Relaxed structures: Fr4ZnP2

In Fr4ZnP2, one P atom in 8 was replaced by Si or Se. All runs used one cell of 28 atoms, in which the atoms and the lattice relaxed.

Fr4ZnP2 (R-3m), relaxed in r2SCAN+D4 (our DFT code):
{"group": "R-3m", "cell": {"a": 6.255, "c": 27.637}, "sites": [["Fr", "6c", 0, 0, 0.2092], ["Fr", "6c", 0, 0, 0.3755], ["P", "6c", 0, 0, 0.0796], ["Zn", "3a", 0, 0, 0]]}

Fr4ZnP2 (R-3m), relaxed in HSE06 (VASP):
{"group": "R-3m", "cell": {"a": 6.275, "c": 27.876}, "sites": [["Fr", "6c", 0, 0, 0.2088], ["Fr", "6c", 0, 0, 0.3763], ["P", "6c", 0, 0, 0.0797], ["Zn", "3a", 0, 0, 0]]}

Si substituting for P in Fr4ZnP2 (R-3m), 1 in 8, spin-polarized, relaxed in r2SCAN (our DFT code):
{"group": "R3m", "cell": {"a": 12.631, "c": 28.004}, "sites": [["Fr", "3a", 0, 0, 0.2127], ["Fr", "3a", 0, 0, 0.3748], ["Fr", "3a", 0, 0, 0.6232], ["Fr", "3a", 0, 0, 0.7887], ["Fr", "9b", 0.001, 0.5005, 0.6246], ["Fr", "9b", 0.0045, 0.5023, 0.375], ["Fr", "9b", 0.1675, 0.3351, 0.5422], ["Fr", "9b", 0.1698, 0.3396, 0.126], ["P", "3a", 0, 0, 0.9168], ["P", "9b", 0.0013, 0.5007, 0.0794], ["P", "9b", 0.1669, 0.3338, 0.2554], ["Si", "3a", 0, 0, 0.0781], ["Zn", "3a", 0, 0, 0.9957], ["Zn", "9b", 0.0004, 0.5002, 0.0007]]}

Si substituting for P in Fr4ZnP2 (R-3m), 1 in 8, spin-polarized, relaxed in PBEsol (our DFT code):
{"group": "R3m", "cell": {"a": 12.335, "c": 27.573}, "sites": [["Fr", "3a", 0, 0, 0.2131], ["Fr", "3a", 0, 0, 0.3763], ["Fr", "3a", 0, 0, 0.6234], ["Fr", "3a", 0, 0, 0.789], ["Fr", "9b", 0.0006, 0.5003, 0.6238], ["Fr", "9b", 0.0033, 0.5017, 0.3759], ["Fr", "9b", 0.167, 0.334, 0.5422], ["Fr", "9b", 0.169, 0.3381, 0.1257], ["P", "3a", 0, 0, 0.9162], ["P", "9b", 0.001, 0.5005, 0.0803], ["P", "9b", 0.167, 0.3339, 0.2538], ["Si", "3a", 0, 0, 0.0798], ["Zn", "3a", 0, 0, 0.9963], ["Zn", "9b", 0.0002, 0.5001, 0.0003]]}

Si substituting for P in Fr4ZnP2 (R-3m), 1 in 8, spin-polarized, relaxed in r2SCAN+D4 (our DFT code):
{"group": "R3m", "cell": {"a": 12.551, "c": 27.849}, "sites": [["Fr", "3a", 0, 0, 0.2128], ["Fr", "3a", 0, 0, 0.375], ["Fr", "3a", 0, 0, 0.6233], ["Fr", "3a", 0, 0, 0.7888], ["Fr", "9b", 0.0008, 0.5004, 0.6245], ["Fr", "9b", 0.0042, 0.5021, 0.3751], ["Fr", "9b", 0.1674, 0.3348, 0.5423], ["Fr", "9b", 0.1696, 0.3392, 0.1258], ["P", "3a", 0, 0, 0.9168], ["P", "9b", 0.0012, 0.5006, 0.0796], ["P", "9b", 0.1669, 0.3338, 0.255], ["Si", "3a", 0, 0, 0.0786], ["Zn", "3a", 0, 0, 0.9959], ["Zn", "9b", 0.0004, 0.5002, 0.0006]]}

Se substituting for P in Fr4ZnP2 (R-3m), 1 in 8, relaxed in r2SCAN (our DFT code):
{"group": "R3m", "cell": {"a": 12.684, "c": 28.077}, "sites": [["Fr", "3a", 0, 0, 0.2111], ["Fr", "3a", 0, 0, 0.3742], ["Fr", "3a", 0, 0, 0.623], ["Fr", "3a", 0, 0, 0.7908], ["Fr", "9b", 0.0035, 0.5017, 0.378], ["Fr", "9b", 0.1671, 0.3342, 0.5423], ["Fr", "9b", 0.1684, 0.3368, 0.9545], ["Fr", "9b", 0.1703, 0.3405, 0.126], ["P", "3a", 0, 0, 0.9204], ["P", "9b", 0.0005, 0.5002, 0.0787], ["P", "9b", 0.167, 0.334, 0.2549], ["Se", "3a", 0, 0, 0.0795], ["Zn", "3a", 0, 0, 0.9971], ["Zn", "9b", 0.1671, 0.3341, 0.3335]]}

Se substituting for P in Fr4ZnP2 (R-3m), 1 in 8, relaxed in PBEsol (our DFT code):
{"group": "R3m", "cell": {"a": 12.395, "c": 27.695}, "sites": [["Fr", "3a", 0, 0, 0.2123], ["Fr", "3a", 0, 0, 0.3757], ["Fr", "3a", 0, 0, 0.6228], ["Fr", "3a", 0, 0, 0.7908], ["Fr", "9b", 0.0042, 0.5021, 0.3779], ["Fr", "9b", 0.1672, 0.3345, 0.542], ["Fr", "9b", 0.1685, 0.3369, 0.9546], ["Fr", "9b", 0.1697, 0.3395, 0.1261], ["P", "3a", 0, 0, 0.9191], ["P", "9b", 0.0005, 0.5002, 0.0796], ["P", "9b", 0.1673, 0.3345, 0.2536], ["Se", "3a", 0, 0, 0.0809], ["Zn", "3a", 0, 0, 0.9971], ["Zn", "9b", 0.167, 0.3341, 0.3333]]}

Se substituting for P in Fr4ZnP2 (R-3m), 1 in 8, relaxed in r2SCAN+D4 (our DFT code):
{"group": "R3m", "cell": {"a": 12.598, "c": 27.934}, "sites": [["Fr", "3a", 0, 0, 0.2114], ["Fr", "3a", 0, 0, 0.3745], ["Fr", "3a", 0, 0, 0.6231], ["Fr", "3a", 0, 0, 0.7908], ["Fr", "9b", 0.0035, 0.5017, 0.3778], ["Fr", "9b", 0.1671, 0.3342, 0.5422], ["Fr", "9b", 0.1684, 0.3369, 0.9548], ["Fr", "9b", 0.17, 0.3399, 0.126], ["P", "3a", 0, 0, 0.9202], ["P", "9b", 0.0005, 0.5002, 0.0789], ["P", "9b", 0.1671, 0.3342, 0.2546], ["Se", "3a", 0, 0, 0.08], ["Zn", "3a", 0, 0, 0.9972], ["Zn", "9b", 0.1671, 0.3342, 0.3334]]}

Se substituting for P in Fr4ZnP2 (R-3m), 1 in 8, relaxed in HSE06 (VASP):
{"group": "R3m", "cell": {"a": 12.678, "c": 28.167}, "sites": [["Fr", "3a", 0, 0, 0.2111], ["Fr", "3a", 0, 0, 0.3746], ["Fr", "3a", 0, 0, 0.6214], ["Fr", "3a", 0, 0, 0.7912], ["Fr", "9b", 0.0049, 0.5024, 0.3798], ["Fr", "9b", 0.1676, 0.3352, 0.5421], ["Fr", "9b", 0.1686, 0.3372, 0.9523], ["Fr", "9b", 0.1717, 0.3434, 0.1269], ["P", "3a", 0, 0, 0.9196], ["P", "9b", 0.0006, 0.5003, 0.0793], ["P", "9b", 0.1669, 0.3338, 0.2546], ["Se", "3a", 0, 0, 0.0795], ["Zn", "3a", 0, 0, 0.9967], ["Zn", "9b", 0.1671, 0.3341, 0.3336]]}
